Relaxed structures from a DFT study of interstitial Si at the 30° Shockley partial in Si (Fd-3m)

They can include metastable forms and reference structures, such as a clean host or a free molecule. Learned potentials proposed many of the starting structures, and made any amorphous part.

The defect in the perfect supercell (Si577, charge +1, net moment 1 μB), relaxed in r2SCAN:
577
Lattice="20.0042 -18.8602 0 20.0042 18.8602 0 0 0 15.3993" pbc="T T T"
Si 20.008 -16.501 0.003
Si 22.23 -15.718 0.003
Si 15.56 -13.357 0.002
Si 22.227 -13.361 0.003
Si 17.784 -12.573 0.002
Si 24.45 -12.578 0.003
Si 11.115 -10.215 0.002
Si 17.782 -10.216 0.002
Si 24.445 -10.22 0.001
Si 13.337 -9.431 0.002
Si 20.004 -9.431 0.002
Si 26.67 -9.44 0.006
Si 13.337 -7.074 0.002
Si 20.002 -7.074 0.002
Si 8.893 -6.288 0.002
Si 15.559 -6.288 0.002
Si 22.224 -6.287 0.002
Si 28.889 -6.312 0.037
Si 8.893 -3.931 0.002
Si 15.559 -3.932 0.002
Si 22.218 -3.93 0.005
Si 35.598 -3.934 0.027
Si 4.45 -3.145 0.003
Si 11.115 -3.146 0.002
Si 17.78 -3.145 0.003
Si 24.438 -3.138 0.007
Si 31.14 -3.129 0.036
Si 4.448 -0.788 0.003
Si 11.115 -0.789 0.002
Si 17.781 -0.787 0.003
Si 24.443 -0.781 0.004
Si 37.794 -0.783 0.005
Si 0.008 0.002 0.003
Si 6.671 -0.004 0.003
Si 13.338 -0.005 0.003
Si 20.003 0 0.003
Si 26.663 0.01 0.007
Si 33.349 0.006 0.005
Si 6.669 2.352 0.003
Si 13.339 2.352 0.003
Si 20.005 2.357 0.003
Si 26.67 2.366 0.005
Si 33.343 2.364 0.001
Si 8.892 3.135 0.003
Si 15.561 3.139 0.003
Si 22.226 3.144 0.003
Si 28.894 3.147 0.002
Si 35.568 3.146 0.003
Si 8.891 5.491 0.005
Si 15.562 5.497 0.003
Si 22.228 5.501 0.003
Si 28.896 5.504 0.002
Si 11.12 6.259 0.01
Si 17.784 6.284 0.002
Si 24.45 6.288 0.003
Si 31.119 6.288 0.002
Si 11.13 8.612 0.027
Si 17.786 8.641 0.003
Si 24.451 8.645 0.002
Si 13.345 9.417 0.001
Si 20.008 9.428 0.002
Si 26.674 9.43 0.002
Si 13.353 11.776 0.024
Si 20.009 11.785 0.003
Si 26.674 11.787 0.002
Si 15.574 12.569 0.001
Si 22.231 12.573 0.002
Si 22.233 14.929 0.003
Si 17.809 15.72 0.01
Si 28.782 -3.849 0.09
Si 18.896 -15.716 1.928
Si 18.894 -13.359 1.927
Si 25.561 -13.363 1.928
Si 14.449 -12.573 1.927
Si 21.117 -12.575 1.928
Si 14.448 -10.216 1.927
Si 21.114 -10.218 1.927
Si 27.781 -10.223 1.93
Si 10.003 -9.43 1.927
Si 16.671 -9.431 1.927
Si 23.337 -9.433 1.928
Si 10.003 -7.074 1.927
Si 16.67 -7.074 1.927
Si 23.332 -7.075 1.927
Si 30.021 -7.084 1.948
Si 12.226 -6.288 1.927
Si 18.892 -6.288 1.927
Si 25.555 -6.289 1.934
Si 32.235 -6.291 1.932
Si 5.56 -3.931 1.927
Si 12.226 -3.931 1.927
Si 18.889 -3.931 1.928
Si 25.523 -3.934 1.941
Si 32.245 -3.939 1.947
Si 7.783 -3.146 1.927
Si 14.448 -3.146 1.927
Si 21.11 -3.143 1.931
Si 34.463 -3.136 1.932
Si 1.117 -0.786 1.928
Si 7.782 -0.789 1.928
Si 14.449 -0.79 1.927
Si 21.113 -0.786 1.929
Si 34.457 -0.781 1.93
Si 27.775 -0.749 1.941
Si 3.339 -0.001 1.928
Si 10.004 -0.005 1.928
Si 16.671 -0.002 1.928
Si 23.334 0.003 1.93
Si 30.007 0.007 1.934
Si 36.681 0.003 1.928
Si 3.336 2.356 1.928
Si 10.004 2.352 1.929
Si 16.672 2.355 1.928
Si 23.337 2.36 1.929
Si 30.007 2.364 1.927
Si 36.677 2.36 1.928
Si 5.559 3.14 1.928
Si 12.228 3.131 1.93
Si 18.893 3.142 1.928
Si 25.558 3.148 1.931
Si 32.231 3.146 1.928
Si 12.232 5.485 1.935
Si 18.895 5.499 1.928
Si 25.561 5.505 1.928
Si 32.23 5.503 1.927
Si 7.779 6.28 1.928
Si 14.451 6.28 1.928
Si 21.117 6.286 1.928
Si 27.784 6.288 1.927
Si 14.454 8.638 1.931
Si 21.119 8.643 1.927
Si 27.785 8.645 1.927
Si 10 9.417 1.932
Si 16.675 9.427 1.928
Si 23.34 9.43 1.927
Si 16.678 11.784 1.931
Si 23.341 11.787 1.927
Si 18.9 12.573 1.928
Si 25.564 12.572 1.927
Si 18.909 14.93 1.935
Si 21.128 15.717 1.93
Si 27.718 -3.097 2.044
Si 20.007 -16.503 3.852
Si 22.229 -15.718 3.852
Si 15.56 -13.358 3.852
Si 22.227 -13.361 3.852
Si 17.783 -12.574 3.852
Si 24.45 -12.577 3.852
Si 11.115 -10.215 3.852
Si 17.781 -10.217 3.852
Si 24.448 -10.219 3.853
Si 13.337 -9.431 3.852
Si 20.004 -9.432 3.852
Si 26.67 -9.435 3.854
Si 13.336 -7.074 3.852
Si 20.001 -7.075 3.852
Si 26.668 -7.078 3.855
Si 8.893 -6.288 3.852
Si 15.559 -6.289 3.852
Si 22.223 -6.288 3.854
Si 28.888 -6.29 3.857
Si 8.894 -3.931 3.852
Si 15.558 -3.932 3.852
Si 22.213 -3.931 3.859
Si 28.901 -3.934 3.891
Si 35.571 -3.931 3.856
Si 4.452 -3.144 3.853
Si 11.116 -3.147 3.852
Si 17.779 -3.145 3.853
Si 24.431 -3.14 3.869
Si 31.119 -3.136 3.857
Si 4.449 -0.787 3.853
Si 11.116 -0.79 3.852
Si 17.781 -0.788 3.853
Si 24.445 -0.782 3.856
Si 31.121 -0.78 3.854
Si 37.791 -0.785 3.853
Si 0.005 0 3.852
Si 6.671 -0.003 3.852
Si 13.339 -0.007 3.853
Si 20.003 0 3.854
Si 26.663 0.016 3.869
Si 33.344 0.004 3.854
Si 13.34 2.349 3.854
Si 6.67 2.355 3.852
Si 20.004 2.357 3.853
Si 26.669 2.371 3.859
Si 33.343 2.361 3.853
Si 8.893 3.139 3.852
Si 15.561 3.139 3.853
Si 22.226 3.144 3.854
Si 28.894 3.147 3.854
Si 35.566 3.145 3.852
Si 8.892 5.496 3.853
Si 15.563 5.497 3.853
Si 22.228 5.501 3.853
Si 28.896 5.504 3.852
Si 11.115 6.279 3.853
Si 17.784 6.284 3.853
Si 24.45 6.289 3.853
Si 31.119 6.288 3.852
Si 11.118 8.637 3.856
Si 17.786 8.641 3.853
Si 24.451 8.645 3.852
Si 13.339 9.425 3.853
Si 20.008 9.429 3.852
Si 26.674 9.43 3.852
Si 13.344 11.782 3.857
Si 20.009 11.786 3.853
Si 26.674 11.787 3.852
Si 15.564 12.572 3.853
Si 22.232 12.573 3.852
Si 22.236 14.93 3.854
Si 17.789 15.718 3.853
Si 18.896 -15.717 5.777
Si 18.894 -13.36 5.777
Si 25.562 -13.363 5.777
Si 14.449 -12.573 5.777
Si 21.116 -12.575 5.777
Si 14.448 -10.216 5.777
Si 21.115 -10.218 5.777
Si 27.784 -10.221 5.777
Si 10.003 -9.43 5.777
Si 16.671 -9.431 5.777
Si 23.337 -9.432 5.777
Si 10.003 -7.074 5.777
Si 16.669 -7.074 5.777
Si 23.334 -7.075 5.777
Si 30.01 -7.077 5.775
Si 12.226 -6.289 5.777
Si 18.89 -6.288 5.777
Si 25.556 -6.288 5.778
Si 32.23 -6.288 5.775
Si 5.563 -3.931 5.777
Si 12.226 -3.932 5.777
Si 18.887 -3.931 5.779
Si 25.557 -3.931 5.784
Si 32.234 -3.931 5.775
Si 7.784 -3.145 5.777
Si 14.448 -3.148 5.777
Si 21.107 -3.143 5.783
Si 27.779 -3.14 5.802
Si 34.456 -3.141 5.777
Si 1.116 -0.787 5.777
Si 7.782 -0.788 5.777
Si 14.45 -0.792 5.777
Si 21.113 -0.786 5.779
Si 27.784 -0.782 5.784
Si 34.456 -0.784 5.777
Si 3.338 -0.001 5.777
Si 10.005 -0.004 5.777
Si 16.671 -0.002 5.777
Si 23.335 0.002 5.781
Si 30.006 0.005 5.778
Si 36.679 0.001 5.777
Si 3.336 2.356 5.777
Si 10.005 2.353 5.777
Si 16.672 2.355 5.777
Si 23.337 2.36 5.779
Si 30.007 2.362 5.777
Si 36.677 2.359 5.777
Si 5.559 3.14 5.777
Si 12.227 3.137 5.777
Si 18.893 3.142 5.778
Si 32.23 3.146 5.777
Si 25.557 3.151 5.783
Si 12.229 5.494 5.776
Si 18.895 5.499 5.777
Si 25.56 5.507 5.779
Si 32.23 5.503 5.777
Si 7.78 6.282 5.777
Si 14.45 6.282 5.777
Si 21.117 6.286 5.777
Si 27.784 6.29 5.777
Si 14.452 8.64 5.777
Si 21.119 8.643 5.777
Si 27.785 8.646 5.777
Si 10.002 9.425 5.777
Si 16.674 9.428 5.777
Si 23.34 9.431 5.777
Si 16.676 11.785 5.777
Si 23.342 11.787 5.777
Si 18.898 12.573 5.777
Si 25.564 12.573 5.777
Si 18.9 14.93 5.776
Si 21.122 15.717 5.777
Si 20.007 -16.503 7.701
Si 22.23 -15.718 7.702
Si 15.56 -13.358 7.702
Si 22.227 -13.361 7.701
Si 17.783 -12.574 7.702
Si 24.45 -12.576 7.701
Si 11.115 -10.215 7.702
Si 17.781 -10.217 7.702
Si 24.448 -10.219 7.701
Si 13.337 -9.431 7.702
Si 20.004 -9.431 7.701
Si 26.671 -9.433 7.7
Si 13.336 -7.074 7.702
Si 20 -7.074 7.701
Si 26.67 -7.076 7.7
Si 8.893 -6.288 7.702
Si 15.558 -6.289 7.702
Si 22.221 -6.287 7.7
Si 28.89 -6.285 7.692
Si 8.894 -3.931 7.702
Si 15.557 -3.932 7.703
Si 22.223 -3.93 7.704
Si 28.894 -3.928 7.718
Si 35.574 -3.93 7.697
Si 4.452 -3.145 7.701
Si 11.116 -3.146 7.702
Si 17.777 -3.145 7.703
Si 24.445 -3.143 7.707
Si 31.114 -3.139 7.692
Si 4.449 -0.788 7.701
Si 11.116 -0.789 7.702
Si 17.781 -0.788 7.702
Si 24.449 -0.785 7.704
Si 31.12 -0.782 7.7
Si 37.791 -0.785 7.7
Si 0.005 0 7.701
Si 6.671 -0.003 7.702
Si 13.338 -0.006 7.701
Si 20.002 0 7.703
Si 26.67 0.004 7.707
Si 33.343 0.003 7.7
Si 13.34 2.35 7.7
Si 6.67 2.354 7.701
Si 20.004 2.357 7.703
Si 26.672 2.362 7.704
Si 33.343 2.36 7.701
Si 8.893 3.138 7.701
Si 15.561 3.14 7.702
Si 22.226 3.145 7.703
Si 28.893 3.149 7.7
Si 35.566 3.145 7.701
Si 8.892 5.495 7.7
Si 15.562 5.497 7.701
Si 22.228 5.502 7.702
Si 28.895 5.505 7.701
Si 11.116 6.278 7.7
Si 17.784 6.284 7.702
Si 24.449 6.291 7.703
Si 31.119 6.288 7.702
Si 11.118 8.635 7.697
Si 17.786 8.642 7.701
Si 24.451 8.647 7.702
Si 13.338 9.426 7.7
Si 20.008 9.429 7.702
Si 26.674 9.431 7.702
Si 13.342 11.784 7.696
Si 20.009 11.786 7.701
Si 26.675 11.787 7.702
Si 15.563 12.573 7.7
Si 22.231 12.573 7.702
Si 22.235 14.93 7.7
Si 17.791 15.718 7.7
Si 18.897 -15.716 9.626
Si 18.894 -13.359 9.626
Si 25.561 -13.364 9.626
Si 14.449 -12.572 9.626
Si 21.116 -12.575 9.626
Si 14.448 -10.216 9.626
Si 21.114 -10.218 9.626
Si 27.782 -10.224 9.623
Si 10.004 -9.43 9.627
Si 16.671 -9.431 9.626
Si 23.337 -9.432 9.625
Si 10.004 -7.073 9.627
Si 16.669 -7.074 9.627
Si 23.331 -7.075 9.624
Si 30.01 -7.087 9.602
Si 12.226 -6.288 9.627
Si 18.891 -6.288 9.626
Si 25.55 -6.284 9.617
Si 32.226 -6.285 9.613
Si 5.56 -3.931 9.626
Si 12.226 -3.931 9.627
Si 18.889 -3.931 9.626
Si 25.561 -3.928 9.628
Si 32.244 -3.928 9.602
Si 7.782 -3.146 9.627
Si 14.447 -3.146 9.628
Si 21.11 -3.143 9.626
Si 27.784 -3.144 9.641
Si 34.463 -3.138 9.619
Si 1.117 -0.786 9.625
Si 7.782 -0.789 9.626
Si 14.449 -0.789 9.627
Si 21.114 -0.786 9.627
Si 27.783 -0.787 9.628
Si 34.459 -0.781 9.623
Si 3.339 -0.001 9.626
Si 10.004 -0.005 9.626
Si 16.67 -0.002 9.627
Si 23.335 0.002 9.626
Si 30.001 0.01 9.617
Si 36.681 0.003 9.625
Si 3.336 2.356 9.626
Si 10.004 2.352 9.626
Si 16.672 2.355 9.627
Si 23.338 2.359 9.627
Si 30.006 2.366 9.624
Si 36.678 2.36 9.626
Si 5.559 3.139 9.626
Si 12.228 3.131 9.624
Si 18.893 3.142 9.627
Si 25.559 3.149 9.626
Si 32.23 3.146 9.625
Si 12.232 5.486 9.619
Si 18.895 5.499 9.627
Si 25.561 5.505 9.626
Si 32.231 5.503 9.626
Si 7.78 6.279 9.625
Si 14.451 6.281 9.626
Si 21.117 6.286 9.627
Si 27.784 6.289 9.626
Si 14.453 8.639 9.622
Si 21.118 8.643 9.626
Si 27.785 8.646 9.627
Si 10.001 9.417 9.619
Si 16.674 9.427 9.626
Si 23.34 9.431 9.627
Si 16.677 11.785 9.622
Si 23.341 11.787 9.627
Si 18.9 12.573 9.626
Si 25.564 12.572 9.627
Si 18.909 14.929 9.619
Si 21.128 15.717 9.624
Si 26.667 -9.442 11.546
Si 26.648 -7.086 11.54
Si 22.222 -6.287 11.549
Si 28.874 -6.322 11.517
Si 22.219 -3.93 11.55
Si 35.597 -3.934 11.525
Si 24.438 -3.14 11.543
Si 31.144 -3.112 11.517
Si 31.123 -0.759 11.54
Si 37.793 -0.783 11.549
Si 26.666 0.01 11.543
Si 33.35 0.01 11.546
Si 28.894 3.148 11.549
Si 8.891 5.492 11.549
Si 11.12 6.26 11.545
Si 11.13 8.614 11.526
Si 13.347 11.78 11.523
Si 17.808 15.719 11.545
Si 20.007 -16.502 11.551
Si 22.23 -15.719 11.551
Si 15.561 -13.356 11.551
Si 22.226 -13.362 11.551
Si 17.784 -12.572 11.551
Si 24.448 -12.58 11.55
Si 11.115 -10.215 11.552
Si 17.782 -10.216 11.551
Si 24.444 -10.223 11.55
Si 13.338 -9.431 11.552
Si 20.004 -9.431 11.551
Si 13.337 -7.074 11.552
Si 20.001 -7.074 11.551
Si 8.893 -6.288 11.552
Si 15.559 -6.288 11.552
Si 8.893 -3.931 11.552
Si 15.559 -3.932 11.552
Si 28.917 -3.944 11.592
Si 4.45 -3.145 11.552
Si 11.115 -3.146 11.552
Si 17.78 -3.145 11.552
Si 4.448 -0.788 11.551
Si 11.115 -0.789 11.552
Si 17.782 -0.788 11.552
Si 24.446 -0.783 11.551
Si 0.007 0.001 11.551
Si 6.671 -0.004 11.551
Si 13.338 -0.005 11.552
Si 20.003 0 11.552
Si 6.669 2.352 11.551
Si 13.339 2.352 11.551
Si 20.005 2.357 11.552
Si 26.67 2.366 11.55
Si 33.346 2.366 11.55
Si 8.892 3.135 11.551
Si 15.56 3.139 11.552
Si 22.226 3.144 11.552
Si 35.569 3.148 11.55
Si 15.562 5.497 11.55
Si 22.228 5.501 11.552
Si 28.896 5.505 11.551
Si 17.784 6.284 11.552
Si 24.45 6.288 11.552
Si 31.119 6.288 11.551
Si 17.786 8.641 11.55
Si 24.451 8.645 11.552
Si 13.343 9.42 11.551
Si 20.008 9.429 11.551
Si 26.674 9.43 11.552
Si 20.009 11.786 11.55
Si 26.674 11.787 11.552
Si 15.571 12.571 11.551
Si 22.231 12.573 11.552
Si 22.233 14.93 11.551
Si 29.976 -7.228 13.421
Si 32.365 -3.849 13.421
Si 18.902 -15.711 13.477
Si 18.896 -13.356 13.476
Si 25.553 -13.373 13.476
Si 14.45 -12.573 13.476
Si 21.119 -12.573 13.476
Si 14.448 -10.216 13.476
Si 21.115 -10.216 13.476
Si 27.755 -10.246 13.475
Si 10.003 -9.431 13.476
Si 16.671 -9.431 13.476
Si 23.337 -9.432 13.475
Si 10.003 -7.074 13.477
Si 16.67 -7.074 13.477
Si 23.33 -7.075 13.475
Si 12.226 -6.288 13.477
Si 18.892 -6.288 13.476
Si 25.55 -6.284 13.465
Si 32.265 -6.312 13.489
Si 5.56 -3.931 13.477
Si 12.226 -3.931 13.477
Si 18.891 -3.93 13.477
Si 25.532 -3.927 13.475
Si 7.782 -3.146 13.477
Si 14.448 -3.146 13.477
Si 21.112 -3.143 13.477
Si 27.739 -3.111 13.483
Si 34.589 -3.097 13.478
Si 1.114 -0.788 13.476
Si 7.781 -0.789 13.477
Si 14.449 -0.79 13.477
Si 21.114 -0.786 13.477
Si 27.772 -0.758 13.475
Si 34.47 -0.749 13.475
Si 3.337 -0.004 13.477
Si 10.004 -0.004 13.477
Si 16.671 -0.002 13.477
Si 23.335 0.002 13.476
Si 30 0.01 13.465
Si 36.696 0.016 13.477
Si 3.333 2.352 13.477
Si 10.004 2.353 13.477
Si 16.672 2.355 13.477
Si 23.337 2.359 13.477
Si 30.006 2.367 13.475
Si 36.684 2.37 13.476
Si 5.555 3.132 13.477
Si 12.228 3.134 13.477
Si 18.894 3.142 13.477
Si 25.559 3.147 13.477
Si 32.231 3.146 13.475
Si 12.23 5.491 13.477
Si 18.895 5.499 13.477
Si 25.561 5.503 13.477
Si 32.231 5.504 13.476
Si 7.772 6.261 13.477
Si 14.451 6.28 13.476
Si 21.117 6.286 13.477
Si 27.784 6.288 13.476
Si 14.455 8.637 13.475
Si 21.119 8.643 13.476
Si 27.785 8.645 13.477
Si 10.004 9.285 13.478
Si 16.676 9.426 13.476
Si 23.341 9.43 13.477
Si 16.679 11.783 13.475
Si 23.341 11.787 13.476
Si 18.9 12.572 13.476
Si 25.564 12.572 13.477
Si 18.903 14.928 13.477
Si 21.124 15.716 13.477
Si 30.234 -4.877 13.865
Si 26.643 -7.079 15.393
Si 31.115 -0.756 15.393
